Relaxed structures from a DFT study of Cr on Ru's site at the antiphase boundary on (112) in RuAl (Pm-3m)

They can include metastable forms and reference structures, such as a clean host or a free molecule. Learned potentials proposed many of the starting structures, and made any amorphous part.

A guest at one site (Al80CrRu79, net moment 2.8 μB), relaxed in r2SCAN:
160
Lattice="8.4377 0 0 0 10.334 0 0 -1.3438 24.4593" pbc="T T T"
Al 2.169 1.075 0.54
Al 6.268 1.075 0.54
Ru 2.07 3.652 0.597
Ru 6.368 3.652 0.597
Al 2.112 6.259 0.572
Al 6.325 6.259 0.572
Ru 2.112 8.845 0.574
Ru 6.325 8.845 0.574
Cr 0 1.965 1.792
Ru 4.219 1.963 1.793
Al 4.219 4.541 1.786
Al 0 4.611 1.788
Ru 0 7.13 1.793
Ru 4.219 7.13 1.792
Al 0 9.651 1.792
Al 4.219 9.719 1.793
Ru 2.071 0.271 2.99
Ru 6.367 0.271 2.99
Al 2.17 2.848 3.046
Al 6.268 2.848 3.046
Ru 2.113 5.413 3.012
Ru 6.325 5.413 3.012
Al 2.112 7.999 3.012
Al 6.326 7.999 3.012
Al 4.219 1.106 4.221
Ru 0 3.652 4.18
Al 0 6.263 4.23
Al 4.219 6.283 4.226
Ru 0 8.846 4.232
Ru 4.219 8.854 4.231
Al 0 1.078 4.299
Ru 4.219 3.706 4.254
Al 2.093 4.559 5.447
Al 6.345 4.559 5.447
Ru 2.111 7.142 5.449
Ru 6.326 7.142 5.449
Al 2.107 9.729 5.441
Al 6.331 9.729 5.441
Ru 2.113 1.973 5.453
Ru 6.325 1.973 5.453
Ru 0 0.249 6.685
Ru 4.219 0.251 6.656
Al 0 2.836 6.664
Al 4.219 2.828 6.681
Ru 0 5.429 6.666
Ru 4.219 5.421 6.657
Al 0 7.998 6.672
Al 4.219 8 6.674
Al 2.114 1.101 7.9
Al 6.323 1.101 7.9
Ru 2.109 3.697 7.876
Ru 6.329 3.697 7.876
Al 2.112 6.267 7.899
Al 6.326 6.267 7.899
Ru 2.109 8.862 7.876
Ru 6.329 8.862 7.876
Ru 0 1.97 9.125
Ru 4.219 1.971 9.131
Al 0 4.558 9.061
Al 4.219 4.56 9.059
Ru 0 7.136 9.125
Ru 4.219 7.138 9.128
Al 0 9.722 9.072
Al 4.219 9.727 9.058
Al 2.108 2.753 10.253
Al 6.33 2.753 10.253
Al 2.108 7.919 10.252
Al 6.329 7.919 10.252
Ru 2.111 0.171 10.459
Ru 6.327 0.171 10.459
Ru 2.11 5.338 10.46
Ru 6.328 5.338 10.46
Al 0 1.102 11.451
Al 4.219 1.102 11.456
Al 0 6.268 11.452
Al 4.219 6.269 11.454
Ru 0 3.69 11.556
Ru 4.219 3.691 11.554
Ru 0 8.855 11.556
Ru 4.219 8.857 11.554
Ru 2.11 4.062 12.839
Ru 6.328 4.062 12.839
Ru 2.11 9.229 12.839
Ru 6.328 9.229 12.839
Al 2.109 1.483 12.94
Al 6.329 1.483 12.94
Al 2.109 6.65 12.94
Al 6.329 6.65 12.94
Ru 0 2.414 13.935
Ru 4.219 2.414 13.933
Ru 0 7.581 13.935
Ru 4.219 7.582 13.934
Al 0 -0.167 14.139
Al 4.219 -0.167 14.14
Al 0 5.001 14.137
Al 4.219 5 14.139
Ru 2.109 0.613 15.266
Ru 6.328 0.613 15.266
Al 2.11 3.191 15.333
Al 6.327 3.191 15.333
Ru 2.109 5.78 15.266
Ru 6.329 5.78 15.266
Al 2.11 8.358 15.333
Al 6.328 8.358 15.333
Al 0 1.484 16.494
Al 4.219 1.486 16.49
Ru 0 4.057 16.514
Ru 4.219 4.057 16.517
Al 0 6.652 16.492
Al 4.219 6.652 16.491
Ru 0 9.223 16.515
Ru 4.219 9.223 16.517
Al 2.108 -0.253 17.719
Al 6.33 -0.253 17.719
Ru 2.111 2.325 17.732
Ru 6.327 2.325 17.732
Al 2.109 4.915 17.718
Al 6.329 4.915 17.718
Ru 2.11 7.492 17.732
Ru 6.327 7.492 17.732
Ru 0 0.609 18.945
Ru 4.219 0.611 18.938
Al 0 3.197 18.93
Al 4.219 3.192 18.944
Ru 0 5.778 18.943
Ru 4.219 5.777 18.941
Al 0 8.36 18.94
Al 4.219 8.36 18.943
Ru 2.108 -1.107 20.162
Ru 6.33 -1.107 20.162
Al 2.115 1.474 20.161
Al 6.323 1.474 20.161
Ru 2.109 4.061 20.162
Ru 6.328 4.061 20.162
Al 2.112 6.642 20.163
Al 6.326 6.642 20.163
Al 0 -0.241 21.387
Al 4.219 -0.234 21.369
Ru 4.219 2.35 21.381
Ru 0 2.351 21.352
Al 0 4.931 21.379
Al 4.219 4.929 21.377
Ru 0 7.506 21.371
Ru 4.219 7.514 21.379
Ru 2.113 0.62 22.591
Ru 6.324 0.62 22.591
Al 2.106 3.2 22.606
Al 6.332 3.2 22.606
Ru 2.111 5.785 22.594
Ru 6.327 5.785 22.594
Al 2.094 8.368 22.6
Al 6.344 8.368 22.6
Al 0 1.512 23.743
Ru 4.219 -1.12 23.787
Al 4.219 1.482 23.823
Ru 0 4.074 23.81
Ru 4.219 4.065 23.809
Al 4.219 6.64 23.816
Al 0 6.66 23.812
Ru 0 -1.066 23.86

A guest at one site (Al80CrRu79, net moment 1.8 μB), relaxed in r2SCAN:
160
Lattice="8.4377 0 0 0 10.334 0 0 -1.3438 24.4593" pbc="T T T"
Al 2.109 1.102 0.572
Al 6.329 1.102 0.572
Ru 2.109 3.685 0.577
Ru 6.328 3.685 0.577
Al 2.11 6.268 0.574
Al 6.328 6.268 0.574
Ru 2.11 8.852 0.576
Ru 6.328 8.852 0.576
Ru 0 1.963 1.794
Ru 4.219 1.963 1.792
Al 0 4.546 1.791
Al 4.219 4.547 1.789
Ru 0 7.13 1.793
Ru 4.219 7.131 1.792
Al 0 9.714 1.789
Al 4.219 9.714 1.789
Ru 2.11 0.24 3.009
Ru 6.328 0.24 3.009
Al 2.109 2.822 3.013
Al 6.329 2.822 3.013
Ru 2.109 5.406 3.011
Ru 6.328 5.406 3.011
Al 2.109 7.99 3.01
Al 6.329 7.99 3.01
Al 0 1.105 4.228
Al 4.219 1.106 4.226
Ru 0 3.685 4.23
Ru 4.219 3.686 4.225
Al 0 6.272 4.225
Al 4.219 6.272 4.224
Ru 0 8.854 4.225
Ru 4.219 8.855 4.224
Ru 2.11 1.969 5.449
Ru 6.328 1.969 5.449
Al 2.111 4.553 5.449
Al 6.327 4.553 5.449
Ru 2.11 7.138 5.444
Ru 6.328 7.138 5.444
Al 2.11 9.723 5.444
Al 6.327 9.723 5.444
Ru 0 0.254 6.658
Ru 4.219 0.257 6.656
Al 0 2.828 6.683
Al 4.219 2.837 6.672
Ru 0 5.418 6.651
Ru 4.219 5.424 6.651
Al 0 7.999 6.667
Al 4.219 8 6.667
Al 2.1 1.097 7.904
Al 6.338 1.097 7.904
Ru 2.106 3.689 7.881
Ru 6.332 3.689 7.881
Al 2.108 6.261 7.892
Al 6.33 6.261 7.892
Ru 2.11 8.86 7.869
Ru 6.328 8.86 7.869
Al 4.219 4.549 9.048
Ru 4.219 1.953 9.114
Al 0 4.566 9.054
Ru 0 7.135 9.114
Ru 4.219 7.127 9.115
Al 0 9.724 9.058
Al 4.219 9.713 9.056
Ru 0 1.982 9.185
Al 2.111 7.913 10.243
Al 6.326 7.913 10.243
Al 2.129 2.745 10.254
Al 6.308 2.745 10.254
Ru 2.101 5.327 10.446
Ru 6.337 5.327 10.446
Ru 2.117 0.159 10.452
Ru 6.32 0.159 10.452
Al 4.219 6.248 11.449
Al 0 6.265 11.437
Al 0 1.003 11.479
Al 4.219 1.085 11.453
Ru 4.219 3.682 11.542
Cr 0 3.643 11.645
Ru 0 8.818 11.553
Ru 4.219 8.835 11.553
Ru 2.095 4.087 12.823
Ru 6.343 4.087 12.823
Ru 2.11 9.238 12.839
Ru 6.328 9.238 12.839
Al 2.106 1.51 12.933
Al 6.332 1.51 12.933
Al 2.101 6.667 12.939
Al 6.336 6.667 12.939
Ru 0 2.402 13.939
Ru 4.219 2.419 13.928
Ru 0 7.592 13.95
Ru 4.219 7.581 13.938
Al 0 -0.17 14.149
Al 4.219 -0.166 14.138
Al 0 4.997 14.143
Al 4.219 4.999 14.137
Ru 2.114 0.619 15.263
Ru 6.324 0.619 15.263
Al 2.106 3.2 15.322
Al 6.332 3.2 15.322
Ru 2.106 5.789 15.268
Ru 6.332 5.789 15.268
Al 2.111 8.366 15.335
Al 6.327 8.366 15.335
Al 0 1.49 16.491
Al 4.219 1.49 16.492
Ru 0 4.062 16.519
Ru 4.219 4.06 16.511
Al 0 6.658 16.495
Al 4.219 6.655 16.493
Ru 0 9.229 16.523
Ru 4.219 9.226 16.519
Al 2.11 -0.245 17.719
Al 6.328 -0.245 17.719
Ru 2.109 2.332 17.729
Ru 6.329 2.332 17.729
Al 2.111 4.92 17.719
Al 6.326 4.92 17.719
Ru 2.109 7.499 17.737
Ru 6.328 7.499 17.737
Ru 0 0.616 18.943
Ru 4.219 0.614 18.944
Al 0 3.198 18.944
Al 4.219 3.197 18.94
Ru 0 5.784 18.945
Ru 4.219 5.782 18.944
Al 0 8.366 18.948
Al 4.219 8.364 18.945
Ru 2.11 -1.099 20.164
Ru 6.327 -1.099 20.164
Al 2.109 1.482 20.161
Al 6.328 1.482 20.161
Ru 2.11 4.067 20.164
Ru 6.328 4.067 20.164
Al 2.11 6.648 20.165
Al 6.328 6.648 20.165
Al 0 -0.237 21.379
Al 4.219 -0.237 21.38
Ru 0 2.346 21.379
Ru 4.219 2.347 21.378
Al 0 4.929 21.379
Al 4.219 4.931 21.38
Ru 0 7.513 21.381
Ru 4.219 7.514 21.38
Ru 2.109 0.623 22.596
Ru 6.328 0.623 22.596
Al 2.109 3.206 22.601
Al 6.328 3.206 22.601
Ru 2.109 5.789 22.598
Ru 6.329 5.789 22.598
Al 2.109 8.373 22.601
Al 6.328 8.373 22.601
Ru 0 -1.1 23.813
Ru 4.219 -1.1 23.814
Al 0 1.484 23.816
Al 4.219 1.484 23.815
Ru 0 4.068 23.815
Ru 4.219 4.067 23.814
Al 0 6.652 23.818
Al 4.219 6.651 23.816

A guest at one site (Al80CrRu79, net moment 2.9 μB), relaxed in r2SCAN:
160
Lattice="8.4377 0 0 0 10.334 0 0 -1.3438 24.4593" pbc="T T T"
Al 2.109 1.098 0.576
Al 6.328 1.098 0.57
Ru 2.109 3.683 0.573
Ru 6.328 3.682 0.577
Al 2.109 6.265 0.573
Al 6.328 6.264 0.571
Ru 2.109 8.848 0.575
Ru 6.328 8.848 0.575
Ru 4.221 1.956 1.792
Ru 8.436 1.956 1.792
Al 0.002 4.54 1.789
Al 4.217 4.54 1.789
Ru 4.22 7.123 1.791
Ru 8.437 7.123 1.791
Al 0.001 9.707 1.789
Al 4.218 9.707 1.789
Ru 2.109 0.23 3.012
Ru 6.328 0.231 3.002
Al 2.109 2.818 2.998
Al 6.328 2.814 3.012
Ru 2.109 5.398 3.009
Ru 6.328 5.398 3.006
Al 2.109 7.982 3.007
Al 6.328 7.982 3.009
Al 4.224 1.091 4.225
Al 8.433 1.091 4.225
Ru 0 3.674 4.223
Ru 4.219 3.674 4.223
Al 4.221 6.259 4.226
Al 8.435 6.259 4.226
Ru 0.002 8.84 4.223
Ru 4.217 8.84 4.223
Ru 2.109 1.963 5.421
Ru 6.328 1.963 5.447
Al 2.109 4.542 5.445
Al 6.328 4.541 5.444
Ru 2.109 7.12 5.437
Ru 6.328 7.125 5.444
Al 6.328 9.715 5.433
Al 2.109 9.705 5.455
Ru 4.221 0.237 6.653
Ru 8.436 0.237 6.653
Al 0.005 2.81 6.675
Al 4.214 2.81 6.675
Ru 4.22 5.4 6.655
Ru 8.437 5.4 6.655
Al 0.016 7.977 6.664
Al 4.203 7.977 6.664
Al 2.109 1.106 7.831
Ru 6.328 8.819 7.842
Al 6.328 1.073 7.896
Ru 2.109 3.679 7.873
Ru 6.328 3.661 7.875
Al 2.109 6.248 7.886
Al 6.328 6.23 7.893
Ru 2.109 8.864 7.928
Al 4.282 9.675 9.022
Al 8.374 9.675 9.022
Al 4.223 4.526 9.058
Al 8.434 4.526 9.058
Ru 4.222 7.103 9.12
Ru 8.435 7.103 9.12
Ru 0.029 1.914 9.159
Ru 4.19 1.914 9.159
Al 6.328 2.727 10.247
Al 2.109 2.792 10.241
Al 6.328 7.895 10.235
Al 2.109 7.826 10.261
Cr 2.109 0.087 10.376
Ru 6.328 0.145 10.447
Ru 2.109 5.318 10.454
Ru 6.328 5.313 10.454
Al 4.246 1.08 11.499
Al 8.41 1.08 11.499
Al 0.001 6.241 11.459
Al 4.218 6.241 11.459
Ru 0.003 8.858 11.512
Ru 4.216 8.858 11.512
Ru 4.22 3.664 11.561
Ru 8.436 3.664 11.561
Ru 6.328 4.088 12.843
Ru 2.109 9.335 12.793
Ru 6.328 9.263 12.827
Ru 2.109 4.093 12.851
Al 2.109 6.7 12.94
Al 6.328 6.681 12.94
Al 6.328 1.521 12.975
Al 2.109 1.553 12.995
Ru -0.001 7.611 13.926
Ru 4.219 7.611 13.926
Ru 4.224 2.44 13.96
Ru 8.432 2.44 13.96
Al 0 5.025 14.144
Al 4.219 5.025 14.144
Al 4.221 -0.149 14.151
Al 8.436 -0.149 14.151
Ru 2.109 0.642 15.283
Ru 6.328 0.635 15.282
Al 6.328 3.219 15.347
Ru 2.109 5.811 15.263
Ru 6.328 5.808 15.265
Al 2.109 8.393 15.309
Al 6.328 8.384 15.332
Al 2.109 3.222 15.35
Al 4.22 1.506 16.506
Al 8.436 1.506 16.506
Ru 0 4.081 16.523
Ru 4.219 4.081 16.523
Al 0 6.676 16.49
Al 4.219 6.676 16.49
Ru 0.001 9.242 16.519
Ru 4.217 9.242 16.519
Al 2.109 -0.234 17.728
Al 6.328 -0.236 17.727
Ru 2.109 2.345 17.743
Ru 6.328 2.345 17.742
Al 2.109 4.937 17.722
Al 6.328 4.936 17.722
Ru 2.109 7.514 17.727
Ru 6.328 7.511 17.735
Ru -0.001 0.624 18.95
Ru 4.219 0.624 18.95
Al 0 3.209 18.949
Al 4.218 3.209 18.949
Ru 0 5.793 18.945
Ru 4.219 5.793 18.945
Al 0.001 8.374 18.946
Al 4.218 8.374 18.946
Ru 2.109 -1.094 20.168
Ru 6.328 -1.094 20.168
Al 2.109 1.488 20.168
Al 6.328 1.488 20.168
Ru 2.109 4.076 20.166
Ru 6.328 4.075 20.167
Al 2.109 6.658 20.161
Al 6.328 6.656 20.165
Al 0 -0.232 21.382
Al 4.219 -0.232 21.382
Ru 0 2.352 21.382
Ru 4.219 2.352 21.382
Al 0 4.935 21.38
Al 4.219 4.935 21.38
Ru 0 7.518 21.381
Ru 4.219 7.518 21.381
Ru 2.109 0.625 22.6
Ru 6.328 0.625 22.599
Al 2.109 3.209 22.6
Al 6.328 3.208 22.602
Ru 2.109 5.793 22.597
Ru 6.328 5.793 22.598
Al 2.109 8.375 22.602
Al 6.328 8.375 22.602
Ru 0.001 -1.1 23.815
Ru 4.218 -1.1 23.815
Al 4.22 1.483 23.817
Al 8.437 1.483 23.817
Ru 0 4.067 23.814
Ru 4.218 4.067 23.814
Al 0 6.65 23.817
Al 4.219 6.65 23.817

A guest at one site (Al80CrRu79, net moment 2.9 μB), relaxed in r2SCAN:
160
Lattice="8.4377 0 0 0 10.334 0 0 -1.3438 24.4593" pbc="T T T"
Al 2.108 1.099 0.573
Al 6.329 1.099 0.573
Ru 2.111 3.683 0.575
Ru 6.326 3.683 0.575
Al 2.108 6.267 0.573
Al 6.329 6.267 0.573
Ru 2.11 8.85 0.576
Ru 6.327 8.85 0.576
Ru 0 1.961 1.794
Ru 4.219 1.962 1.786
Al 4.219 4.546 1.791
Al 0 4.551 1.773
Ru 0 7.13 1.792
Ru 4.219 7.129 1.791
Al 0 9.713 1.788
Al 4.219 9.713 1.79
Ru 2.108 0.236 3.008
Ru 6.33 0.236 3.008
Al 2.115 2.819 3.01
Al 6.323 2.819 3.01
Ru 2.109 5.405 3.009
Ru 6.329 5.405 3.009
Al 2.111 7.987 3.013
Al 6.327 7.987 3.013
Al 0 1.105 4.235
Al 4.219 1.107 4.216
Ru 0 3.696 4.195
Ru 4.219 3.69 4.227
Al 0 6.276 4.229
Al 4.219 6.27 4.228
Ru 0 8.852 4.22
Ru 4.219 8.854 4.226
Ru 2.114 1.967 5.442
Ru 6.323 1.967 5.442
Ru 2.111 7.132 5.447
Ru 6.326 7.132 5.447
Al 2.094 9.717 5.446
Al 6.344 9.717 5.446
Al 2.106 4.548 5.451
Al 6.332 4.548 5.451
Ru 4.219 0.234 6.632
Al 0 2.863 6.586
Ru 0 0.292 6.709
Al 4.219 2.826 6.675
Ru 0 5.425 6.657
Ru 4.219 5.409 6.659
Al 0 8.006 6.665
Al 4.219 7.985 6.671
Al 2.168 1.064 7.867
Al 6.27 1.064 7.867
Ru 2.067 3.648 7.904
Ru 6.371 3.648 7.904
Al 2.112 6.247 7.898
Al 6.325 6.247 7.898
Ru 2.109 8.847 7.874
Ru 6.329 8.847 7.874
Al 4.219 9.712 9.049
Cr 0 1.97 9.089
Ru 4.219 1.957 9.124
Al 4.219 4.544 9.054
Al 0 4.61 9.061
Ru 0 7.129 9.126
Ru 4.219 7.122 9.125
Al 0 9.662 9.057
Al 2.151 2.754 10.291
Al 6.286 2.754 10.291
Al 2.114 7.914 10.251
Al 6.324 7.914 10.251
Ru 2.084 0.188 10.436
Ru 6.353 0.188 10.436
Ru 2.107 5.331 10.46
Ru 6.331 5.331 10.46
Al 0 1.062 11.515
Al 4.219 1.086 11.452
Ru 0 3.643 11.513
Al 0 6.247 11.458
Al 4.219 6.267 11.452
Ru 0 8.841 11.548
Ru 4.219 8.858 11.545
Ru 4.219 3.694 11.565
Ru 2.1 4.074 12.846
Ru 6.337 4.074 12.846
Ru 2.109 9.248 12.831
Ru 6.329 9.248 12.831
Al 2.11 6.664 12.939
Al 6.328 6.664 12.939
Al 2.118 1.5 12.951
Al 6.32 1.5 12.951
Ru 0 2.419 13.933
Ru 4.219 2.424 13.943
Ru 0 7.587 13.933
Ru 4.219 7.593 13.931
Al 4.219 -0.159 14.142
Al 0 5.003 14.146
Al 4.219 5.01 14.142
Al 0 -0.165 14.15
Ru 2.111 0.623 15.272
Ru 6.327 0.623 15.272
Al 2.107 3.201 15.338
Al 6.331 3.201 15.338
Ru 2.109 5.792 15.267
Ru 6.328 5.792 15.267
Al 2.109 8.369 15.331
Al 6.328 8.369 15.331
Al 0 1.494 16.495
Al 4.219 1.493 16.499
Ru 0 4.065 16.521
Ru 4.219 4.065 16.518
Al 0 6.66 16.495
Al 4.219 6.66 16.493
Ru 0 9.23 16.52
Ru 4.219 9.23 16.518
Al 2.11 -0.245 17.722
Al 6.328 -0.245 17.722
Ru 2.109 2.333 17.736
Ru 6.329 2.333 17.736
Al 2.11 4.923 17.721
Al 6.327 4.923 17.721
Ru 2.11 7.5 17.734
Ru 6.328 7.5 17.734
Ru 0 0.615 18.945
Ru 4.219 0.615 18.947
Al 0 3.198 18.947
Al 4.219 3.198 18.945
Ru 0 5.783 18.945
Ru 4.219 5.783 18.946
Al 0 8.365 18.946
Al 4.219 8.365 18.946
Ru 2.11 -1.1 20.166
Ru 6.328 -1.1 20.166
Al 2.109 1.482 20.165
Al 6.329 1.482 20.165
Ru 2.11 4.068 20.165
Ru 6.328 4.068 20.165
Al 2.109 6.649 20.164
Al 6.328 6.649 20.164
Al 0 -0.237 21.38
Al 4.219 -0.237 21.381
Ru 0 2.347 21.381
Ru 4.219 2.347 21.38
Al 0 4.931 21.378
Al 4.219 4.93 21.381
Ru 0 7.514 21.381
Ru 4.219 7.514 21.381
Ru 2.109 0.622 22.598
Ru 6.329 0.622 22.598
Al 2.111 3.206 22.6
Al 6.327 3.206 22.6
Ru 2.109 5.79 22.597
Ru 6.328 5.79 22.597
Al 2.109 8.372 22.601
Al 6.328 8.372 22.601
Ru 0 -1.101 23.814
Ru 4.219 -1.101 23.815
Al 0 1.483 23.818
Al 4.219 1.483 23.813
Ru 0 4.068 23.811
Ru 4.219 4.066 23.815
Al 4.219 6.649 23.816
Al 0 6.651 23.817

A guest at one site (Al80CrRu79, net moment 2.9 μB), relaxed in r2SCAN:
160
Lattice="8.4377 0 0 0 10.334 0 0 -1.3438 24.4593" pbc="T T T"
Al 2.109 1.036 0.576
Al 6.328 1.106 0.577
Cr 2.109 3.685 0.576
Ru 6.328 3.684 0.576
Al 2.109 6.332 0.573
Al 6.328 6.262 0.571
Ru 2.109 8.851 0.576
Ru 6.328 8.851 0.576
Ru 0.039 1.994 1.773
Ru 4.18 1.994 1.773
Al 4.279 4.572 1.825
Al 8.377 4.572 1.825
Ru 4.222 7.136 1.794
Ru 8.434 7.136 1.794
Al 4.221 9.723 1.791
Al 8.435 9.723 1.791
Ru 2.109 0.232 3.016
Ru 6.328 0.241 3.015
Al 6.328 2.824 3.005
Ru 2.109 5.371 2.964
Ru 6.328 5.426 3.039
Al 2.109 7.98 3.016
Al 6.328 8 3.012
Al 2.109 2.795 3.086
Al 0.003 1.11 4.221
Al 4.216 1.11 4.221
Ru 4.223 3.688 4.233
Ru 8.434 3.688 4.233
Al 0.016 6.275 4.227
Al 4.202 6.275 4.227
Ru 4.221 8.857 4.229
Ru 8.436 8.857 4.229
Ru 6.328 1.967 5.446
Al 2.109 4.558 5.439
Ru 6.328 7.137 5.449
Al 2.109 9.72 5.448
Al 6.328 9.723 5.448
Ru 2.109 1.964 5.477
Al 6.328 4.552 5.458
Ru 2.109 7.145 5.457
Ru 0 0.261 6.659
Ru 4.219 0.261 6.659
Al 4.225 2.839 6.674
Al 8.432 2.839 6.674
Ru 0.002 5.429 6.659
Ru 4.217 5.429 6.659
Al 4.221 8.006 6.672
Al 8.435 8.006 6.672
Al 2.109 1.094 7.915
Al 6.328 1.101 7.899
Ru 2.109 3.696 7.873
Ru 6.328 3.696 7.881
Al 2.109 6.266 7.903
Al 6.328 6.267 7.9
Ru 2.109 8.861 7.875
Ru 6.328 8.863 7.877
Ru 4.22 1.973 9.127
Ru 8.436 1.973 9.127
Al 0.002 4.563 9.058
Al 4.217 4.563 9.058
Ru 4.22 7.141 9.127
Ru 8.437 7.141 9.127
Al 0 9.729 9.058
Al 4.218 9.729 9.058
Al 2.109 2.754 10.252
Al 6.328 2.752 10.257
Al 2.109 7.92 10.253
Al 6.328 7.92 10.254
Ru 2.109 0.17 10.458
Ru 6.328 0.172 10.457
Ru 2.109 5.339 10.459
Ru 6.328 5.339 10.457
Al 0 1.102 11.452
Al 4.219 1.102 11.452
Al 4.22 6.27 11.452
Al 8.437 6.27 11.452
Ru 0.001 3.691 11.554
Ru 4.218 3.691 11.554
Ru 0 8.858 11.554
Ru 4.219 8.858 11.554
Ru 2.109 4.06 12.838
Ru 6.328 4.06 12.837
Ru 2.109 9.228 12.839
Ru 6.328 9.228 12.837
Al 2.109 1.482 12.939
Al 6.328 1.481 12.94
Al 2.109 6.649 12.937
Al 6.328 6.648 12.94
Ru 0 2.412 13.934
Ru 4.219 2.412 13.934
Ru 0 7.58 13.932
Ru 4.218 7.58 13.932
Al 0 -0.169 14.138
Al 4.219 -0.169 14.138
Al 4.22 4.999 14.138
Al 8.437 4.999 14.138
Ru 2.109 0.612 15.264
Ru 6.328 0.611 15.265
Al 2.109 3.189 15.334
Al 6.328 3.19 15.33
Ru 2.109 5.779 15.264
Ru 6.328 5.779 15.266
Al 2.109 8.356 15.333
Al 6.328 8.356 15.331
Al 0.001 1.483 16.492
Al 4.218 1.483 16.492
Ru 4.22 4.055 16.515
Ru 8.437 4.055 16.515
Al 0.001 6.65 16.491
Al 4.218 6.65 16.491
Ru 4.22 9.221 16.515
Ru 8.437 9.221 16.515
Al 2.109 -0.253 17.715
Al 6.328 -0.252 17.718
Ru 2.109 2.323 17.735
Ru 6.328 2.326 17.727
Al 2.109 4.918 17.705
Al 6.328 4.914 17.718
Ru 2.109 7.492 17.733
Ru 6.328 7.492 17.731
Ru 0.002 0.606 18.941
Ru 4.217 0.606 18.941
Al 4.224 3.189 18.941
Al 8.433 3.189 18.941
Ru 0 5.774 18.942
Ru 4.219 5.774 18.942
Al 4.221 8.357 18.943
Al 8.436 8.357 18.943
Ru 2.109 4.071 20.136
Ru 6.328 -1.101 20.163
Al 2.109 1.477 20.172
Al 6.328 1.483 20.153
Ru 6.328 4.069 20.165
Al 2.109 6.648 20.164
Al 6.328 6.647 20.162
Ru 2.109 9.225 20.155
Al 0.016 -0.242 21.379
Al 4.203 -0.242 21.379
Ru 4.223 2.343 21.374
Ru 8.434 2.343 21.374
Al 0.003 4.923 21.385
Al 4.215 4.923 21.385
Ru 4.221 7.508 21.377
Ru 8.436 7.508 21.377
Al 2.109 3.232 22.526
Ru 6.328 0.602 22.57
Ru 2.109 0.655 22.644
Al 6.328 3.203 22.607
Ru 2.109 5.795 22.593
Ru 6.328 5.787 22.592
Al 2.109 8.38 22.596
Al 6.328 8.361 22.601
Ru 4.222 -1.107 23.813
Ru 8.435 -1.107 23.813
Al 4.279 1.457 23.782
Al 8.377 1.457 23.782
Ru 0.039 4.034 23.835
Ru 4.18 4.034 23.835
Al 4.221 6.64 23.815
Al 8.435 6.64 23.815
